Relaxed surfaces of Co2NiGe2 (Pmma)

Miller indices refer to the conventional cell with roughly a = 4.9 Å, b = 3.8 Å, c = 6.6 Å. A slab's termination, or an adsorbate's site, needn't be the most stable one. Unless it was free, the lattice is the bulk crystal's, which may come from another functional.

A (001) slab (8 Co, 8 Ge and 4 Ni atoms, net moment 4.9 μB), relaxed in r2SCAN with the first 8 atoms held:
20
Lattice="3.7743 0 0 0 4.9291 0 0 0 26.0303" pbc="T T F"
Ge 1.887 3.697 10.71
Co 0 0 11.566
Co 0 2.465 11.566
Ge 1.887 1.232 12.422
Ge 0 3.697 13.609
Co 0 1.232 13.794
Ni 1.887 0 14.865
Ni 1.887 2.465 14.865
Ge 0 3.697 7
Co 0 1.232 7.12
Ni 1.887 2.467 8.164
Ni 1.887 4.927 8.164
Co 0 3.697 9.378
Ge 0 1.232 9.482
Co 0 3.697 15.951
Ge 0 1.232 16.106
Ge 1.887 3.697 17.393
Co 0 0.016 18.127
Co 0 2.449 18.127
Ge 1.887 1.232 18.744

A (010) slab (12 Co, 12 Ge and 6 Ni atoms, net moment 9 μB), relaxed in r2SCAN with the first 10 atoms held:
30
Lattice="4.9291 0 0 0 6.5987 0 0 0 23.4557" pbc="T T F"
Co 0 0 10.784
Co 2.465 0 10.784
Ge 3.697 2.043 10.784
Co 1.232 2.228 10.784
Co 3.697 4.37 10.784
Ge 1.232 4.556 10.784
Ge 1.232 0.856 12.671
Ni 0 3.299 12.671
Ni 2.465 3.299 12.671
Ge 3.697 5.743 12.671
Ge 3.697 1.999 6.885
Co 1.232 2.274 6.928
Co 3.697 4.325 6.928
Ge 1.232 4.599 6.885
Co 0 0 7.111
Co 2.465 0 7.111
Ge 1.232 0.93 8.897
Ni 0 3.299 8.862
Ni 2.465 3.299 8.862
Ge 3.697 5.669 8.897
Co 1.232 2.243 14.522
Co 3.697 4.355 14.522
Co 0 0 14.637
Co 2.465 0 14.637
Ge 3.697 2.019 14.559
Ge 1.232 4.58 14.559
Ni 0 3.299 16.343
Ni 2.465 3.299 16.343
Ge 1.232 1.049 16.508
Ge 3.697 5.55 16.508

A (011) slab (16 Co, 16 Ge and 8 Ni atoms, net moment 12.4 μB), relaxed in r2SCAN:
40
Lattice="4.9291 0 0 0 7.6019 0 0 0 26.2751" pbc="T T F"
Ge 1.232 3.798 7.059
Ge 1.232 7.541 7.178
Co 3.697 7.588 7.204
Co 0.052 1.849 8.131
Co 2.412 1.849 8.131
Ni 0.018 5.688 8.15
Ni 2.446 5.688 8.15
Ge 3.697 3.7 8.996
Co 1.232 3.801 9.388
Ge 3.697 0.25 9.518
Ge 1.232 1.671 10.272
Co 3.697 5.648 10.314
Ge 1.232 5.832 10.471
Ni 2.477 3.831 11.524
Ni 4.917 3.831 11.524
Co 0.008 7.592 11.52
Co 2.457 7.592 11.52
Ge 3.697 1.774 12.516
Co 1.232 1.946 12.584
Ge 3.697 5.889 12.668
Ge 1.232 7.441 13.607
Co 3.697 3.782 13.691
Ge 1.232 3.954 13.759
Ni 0.012 1.897 14.751
Ni 2.452 1.897 14.751
Co 2.472 5.737 14.755
Co 4.922 5.737 14.755
Ge 3.697 7.497 15.804
Co 1.232 0.08 15.961
Ge 3.697 4.057 16.003
Ge 1.232 5.478 16.757
Co 3.697 1.927 16.887
Ge 1.232 2.028 17.279
Ni 2.483 0.04 18.125
Ni 4.911 0.04 18.125
Co 2.517 3.879 18.144
Co 4.877 3.879 18.144
Co 1.232 5.742 19.071
Ge 3.697 5.789 19.097
Ge 3.697 1.93 19.216

A (013) slab (24 Co, 24 Ge and 12 Ni atoms, net moment 19.6 μB), relaxed in r2SCAN:
60
Lattice="4.9291 0 0 0 13.1054 0 0 0 23.9435" pbc="T T F"
Ge 3.697 1.149 6.984
Ge 1.232 11.921 6.972
Co 1.232 1.105 7.068
Co 3.697 5.412 7.211
Co 2.467 9.821 7.277
Co 4.926 9.821 7.277
Ni 2.468 3.25 7.383
Ni 4.926 3.25 7.383
Ge 1.232 5.277 7.361
Ge 3.697 7.74 7.38
Ge 1.232 8.466 8.806
Ge 3.697 10.909 8.962
Ni 0.009 13.053 8.961
Ni 2.456 13.053 8.961
Co 2.466 6.477 9.116
Co 4.928 6.477 9.116
Co 3.697 2.098 9.171
Ge 1.232 2.183 9.242
Co 1.232 10.813 9.162
Ge 3.697 4.434 9.359
Ge 1.232 5.339 10.862
Ge 3.697 7.562 10.869
Co 0.008 3.268 11.035
Co 2.457 3.268 11.035
Co 1.232 7.686 11.01
Co 3.697 12.044 10.957
Ni 2.472 9.847 11.064
Ni 4.922 9.847 11.064
Ge 1.232 12.11 11.125
Ge 3.697 1.228 11.286
Ge 1.232 2.033 12.657
Ge 3.697 4.256 12.818
Ni 0.007 6.519 12.88
Ni 2.457 6.519 12.88
Co 3.697 8.681 12.933
Co 2.472 13.098 12.908
Co 4.922 13.098 12.908
Co 1.232 4.322 12.987
Ge 1.232 8.804 13.074
Ge 3.697 11.027 13.081
Ge 1.232 11.932 14.585
Ge 3.697 1.078 14.701
Co 1.232 1.163 14.772
Co 3.697 5.553 14.782
Co 0.001 9.889 14.828
Co 2.464 9.889 14.828
Ni 2.473 3.313 14.982
Ni 4.92 3.313 14.982
Ge 1.232 5.457 14.982
Ge 3.697 7.9 15.137
Ni 0.004 0.011 16.56
Ni 2.461 0.011 16.56
Ge 1.232 8.627 16.564
Ge 3.697 11.09 16.582
Co 0.003 6.546 16.666
Co 2.462 6.546 16.666
Co 1.232 10.955 16.732
Co 3.697 2.156 16.876
Ge 1.232 2.112 16.959
Ge 3.697 4.446 16.972

A (101) slab (12 Co, 12 Ge and 6 Ni atoms, net moment 6.6 μB), relaxed in r2SCAN with the first 10 atoms held:
30
Lattice="3.7743 0 0 0 8.2365 0 0 0 24.603" pbc="T T F"
Ge 0 2.374 10.959
Co 0 0 11.194
Ni 1.887 4.118 11.194
Ge 0 5.862 11.43
Ge 1.887 0.052 12.694
Co 0 3.998 12.823
Co 0 1.475 13.169
Ni 1.887 5.593 13.169
Co 0 7.189 13.515
Ge 1.887 2.898 13.644
Ge 0 7.781 7.008
Co 0 5.336 7.246
Ni 1.887 1.094 7.304
Ge 0 2.949 7.48
Ge 1.887 5.313 8.725
Co 0 1.043 8.872
Ni 1.887 2.649 9.207
Co 0 6.755 9.209
Co 0 4.253 9.597
Ge 1.887 8.16 9.69
Ge 0 5.317 14.918
Ni 1.887 7.002 15.14
Co 0 2.956 15.19
Ge 0 0.549 15.311
Co 0 7.002 16.783
Ni 1.887 0.41 16.935
Ge 1.887 3.069 16.861
Co 0 4.519 17.129
Co 0 1.729 17.361
Ge 1.887 5.953 17.47

A (211) slab (24 Co, 24 Ge and 12 Ni atoms, net moment 17.5 μB), relaxed in r2SCAN:
60
Lattice="7.6019 0 0 -3.7478 8.1995 0 0 0 24.6175" pbc="T T F"
Ge 3.926 7.012 7.119
Ge -0.137 7.208 7.087
Co 1.913 2.88 7.226
Co -0.047 1.407 7.314
Ni 1.976 5.525 7.414
Co -1.86 5.68 7.407
Ni 3.798 1.406 7.479
Ge -0.145 3.951 7.511
Ge 3.925 4.032 7.688
Co 1.95 7.969 7.739
Ge 1.816 1.448 9.029
Ge 5.87 1.705 9.062
Co 0.067 5.727 9.074
Co 0.016 0.015 9.329
Co -1.846 4.083 9.276
Ni 3.895 0.013 9.439
Ni 1.864 4.072 9.357
Ge -2.082 6.475 9.613
Co 3.783 2.528 9.673
Ge 2.1 6.635 9.756
Ge -0.103 4.156 10.946
Co 1.938 0.127 11.012
Ge 4.069 4.351 11.068
Ni 1.94 2.623 11.322
Co 5.731 2.62 11.293
Ni 0.035 6.7 11.343
Co 3.855 6.718 11.331
Ge -0.193 0.909 11.567
Ge 3.951 1.086 11.703
Co 1.922 5.093 11.655
Ge -1.971 6.768 12.914
Co 0.058 2.761 12.962
Ge 2.173 6.946 13.051
Co 5.727 1.136 13.286
Ni 1.945 1.155 13.275
Ni 0.04 5.231 13.295
Co 3.851 5.235 13.324
Ge 5.513 3.504 13.549
Co 0.042 7.728 13.605
Ge 2.083 3.699 13.672
Ge -0.119 1.22 14.862
Co -1.803 5.327 14.945
Ge 4.062 1.38 15.005
Ni -1.915 7.841 15.178
Ni 0.116 3.783 15.261
Co 3.826 3.772 15.341
Co 1.964 7.839 15.289
Co 1.913 2.128 15.544
Ge 3.712 6.149 15.556
Ge 0.165 6.407 15.589
Ge 5.657 3.822 16.93
Co 3.885 8.085 16.879
Ge 2.126 3.903 17.107
Ni -1.818 6.448 17.138
Co 3.84 2.174 17.21
Ni 0.004 2.33 17.203
Co 2.027 6.448 17.303
Co 0.068 4.974 17.391
Ge 2.117 0.647 17.531
Ge 5.656 0.843 17.499

A (012) slab (20 Co, 20 Ge and 10 Ni atoms, net moment 15.1 μB), relaxed in r2SCAN with the first 19 atoms held:
50
Lattice="4.9291 0 0 0 10.0262 0 0 0 26.2315" pbc="T T F"
Co 0 7.185 11.172
Co 2.465 7.185 11.172
Ge 3.697 5.2 11.769
Co 3.697 2.876 11.978
Ge 1.232 2.998 12.118
Ni 0 0.751 12.414
Ni 2.465 0.751 12.414
Ge 3.697 8.529 12.71
Co 1.232 8.651 12.849
Ge 1.232 6.327 13.058
Co 0 4.343 13.656
Co 2.465 4.343 13.656
Ge 3.697 2.359 14.253
Co 3.697 0.035 14.462
Ge 1.232 0.157 14.602
Ni 0 7.935 14.898
Ni 2.465 7.935 14.898
Ge 3.697 5.688 15.194
Co 1.232 5.81 15.333
Ge 1.232 8.509 7.084
Co 3.697 8.612 7.097
Ge 3.697 4.357 7.598
Ni 0.003 6.519 7.584
Ni 2.462 6.519 7.584
Co 1.232 4.332 7.71
Ge 1.232 2.081 8.12
Co 0.043 0.005 8.588
Co 2.421 0.005 8.588
Ge 3.697 8.059 9.352
Co 3.697 5.723 9.535
Ge 1.232 5.806 9.621
Ni 0 3.597 9.834
Ni 2.465 3.597 9.834
Ge 3.697 1.426 10.108
Co 1.232 1.46 10.381
Ge 1.232 9.171 10.572
Ge 1.232 3.485 15.523
Co 2.465 1.515 16.158
Co 4.928 1.515 16.158
Ge 3.697 9.589 16.761
Co 3.697 7.25 16.871
Ge 1.232 7.226 17.162
Ni 2.474 5.09 17.432
Ni 4.92 5.09 17.432
Ge 3.697 3.032 17.64
Co 1.232 2.967 17.817
Ge 1.232 0.603 18.071
Co 2.49 8.634 18.607
Co 4.904 8.634 18.607
Ge 3.697 6.49 19.069

A (210) slab (20 Co, 20 Ge and 10 Ni atoms, net moment 15.6 μB), relaxed in r2SCAN with the first 20 atoms held:
50
Lattice="6.5987 0 0 0 9.0154 0 0 0 23.3061" pbc="T T F"
Ge 0.856 0.906 10.105
Co 0 3.16 10.105
Ge 5.743 5.414 10.105
Co 0 7.668 10.105
Ni 3.299 0.233 11.137
Co 2.228 2.486 11.137
Ge 4.556 2.486 11.137
Ni 3.299 4.74 11.137
Ge 2.043 6.994 11.137
Co 4.37 6.994 11.137
Co 0 1.813 12.169
Ge 0.856 4.067 12.169
Co 0 6.32 12.169
Ge 5.743 8.574 12.169
Ge 2.043 1.139 13.201
Co 4.37 1.139 13.201
Ni 3.299 3.393 13.201
Co 2.228 5.647 13.201
Ge 4.556 5.647 13.201
Ni 3.299 7.901 13.201
Co 4.464 0.525 7.15
Ge 2.089 0.748 7.07
Ni 3.364 2.873 7.111
Co 2.135 5.033 7.15
Ge 4.51 5.255 7.07
Ni 3.235 7.38 7.111
Ge 5.811 2.365 7.886
Ge 0.788 6.873 7.886
Co 0.038 0.139 8.023
Co 6.561 4.647 8.023
Ni 3.372 1.553 9.112
Ge 2.024 3.748 9.096
Co 4.376 3.828 9.099
Ni 3.227 6.061 9.112
Co 2.223 8.335 9.099
Ge 4.575 8.256 9.096
Ge 5.69 2.711 14.241
Ge 0.908 7.218 14.241
Co 6.556 0.468 14.254
Co 0.043 4.976 14.254
Ni 3.161 2.12 15.248
Co 4.393 4.4 15.22
Ni 3.437 6.628 15.248
Co 2.206 8.907 15.22
Ge 2.095 4.308 15.298
Ge 4.503 8.816 15.298
Ge 0.986 1.588 16.235
Ge 5.613 6.095 16.235
Co 6.517 3.71 16.28
Co 0.081 8.217 16.28

A (112) slab (20 Co, 20 Ge and 10 Ni atoms, net moment 12.7 μB), relaxed in r2SCAN with the first 15 atoms held:
50
Lattice="6.2082 0 0 -1.619 8.9143 0 0 0 24.8214" pbc="T T F"
Co 1.316 5.754 10.503
Ge 5.23 2.016 11.157
Ni 1.147 3.45 11.447
Co 0.338 7.907 11.447
Ge 3.273 4.883 11.737
Co 0.978 1.146 12.39
Ge 0.169 5.762 12.535
Ni 3.104 2.442 12.556
Co 2.295 6.899 12.556
Ge 4.42 8.037 12.577
Co 5.23 3.739 12.721
Ge 2.935 0.001 13.375
Ni 5.061 1.435 13.665
Co 4.251 5.892 13.665
Ge 0.978 2.869 13.955
Co 0.102 2.975 7.308
Ni -0.372 7.732 7.299
Ge 1.687 8.71 7.437
Co -0.716 5.341 7.771
Ge 0.158 0.757 8.014
Co 2.218 1.896 8.1
Ge 4.131 3.349 8.051
Ni 1.46 6.452 8.209
Co 3.619 7.616 8.26
Ge 1.388 4.036 8.906
Co 4.304 1.077 9.127
Ni 3.421 5.429 9.246
Ge -0.685 6.855 9.578
Co 3.271 3.12 10.208
Ni -0.786 4.407 10.232
Co 6.188 0.003 10.349
Ge 2.128 1.111 10.339
Ge 2.454 7.832 10.318
Co 3.251 8.091 14.618
Ge 4.072 3.744 14.736
Ni 0.787 0.502 14.815
Co 0.008 4.87 14.771
Ge 2.13 5.992 14.766
Co 2.961 1.716 14.932
Ge -0.969 6.854 15.662
Ni 1.092 8.267 15.922
Co 1.891 3.778 15.967
Ge 4.814 0.889 16.287
Co 1.008 5.952 16.824
Ni 3.131 7.215 16.841
Ge 1.919 1.569 17.015
Co 3.937 2.974 16.958
Ge -0.223 3.93 16.987
Co -1.116 8.671 17.111
Ge 3.068 5.052 17.612

A (010) slab (24 Co, 24 Ge and 12 Ni atoms, net moment 18.7 μB), relaxed in r2SCAN:
60
Lattice="4.9291 0 0 0 13.1975 0 0 0 25.3429" pbc="T T F"
Ge 1.232 7.764 7.005
Ge 3.697 12.032 7.005
Ni 0 9.898 7.12
Ni 2.465 9.898 7.12
Ge 3.697 2.024 8.788
Co 1.232 2.245 8.787
Co 3.697 4.354 8.787
Ge 1.232 4.575 8.788
Co 2.486 0.003 8.856
Co 4.908 0.003 8.856
Co 0.021 6.596 8.856
Co 2.444 6.596 8.856
Ge 3.697 8.587 8.854
Ge 1.232 11.209 8.854
Co 1.232 8.917 9.016
Co 3.697 10.88 9.016
Ge 1.232 0.861 10.722
Ni 0 3.299 10.709
Ni 2.465 3.299 10.709
Ge 3.697 5.738 10.722
Ge 1.232 7.476 10.805
Ge 3.697 12.32 10.805
Ni 0 9.898 10.904
Ni 2.465 9.898 10.904
Ge 3.697 2.051 12.629
Co 1.232 2.198 12.583
Co 3.697 4.4 12.583
Ge 1.232 4.547 12.629
Co 0 0 12.671
Co 2.465 0 12.671
Co 0 6.599 12.671
Co 2.465 6.599 12.671
Ge 3.697 8.65 12.714
Ge 1.232 11.146 12.714
Co 1.232 8.797 12.759
Co 3.697 10.999 12.759
Ni 0 3.299 14.439
Ni 2.465 3.299 14.439
Ge 1.232 0.878 14.538
Ge 3.697 5.721 14.538
Ge 1.232 7.46 14.621
Ni 0 9.898 14.633
Ni 2.465 9.898 14.633
Ge 3.697 12.336 14.621
Co 1.232 2.318 16.327
Co 3.697 4.281 16.327
Ge 3.697 1.988 16.489
Ge 1.232 4.61 16.489
Co 2.486 6.602 16.487
Co 4.908 6.602 16.487
Co 0.021 13.194 16.487
Co 2.444 13.194 16.487
Ge 3.697 8.623 16.555
Co 1.232 8.844 16.555
Co 3.697 10.953 16.555
Ge 1.232 11.174 16.555
Ni 0 3.299 18.223
Ni 2.465 3.299 18.223
Ge 1.232 1.165 18.338
Ge 3.697 5.434 18.338
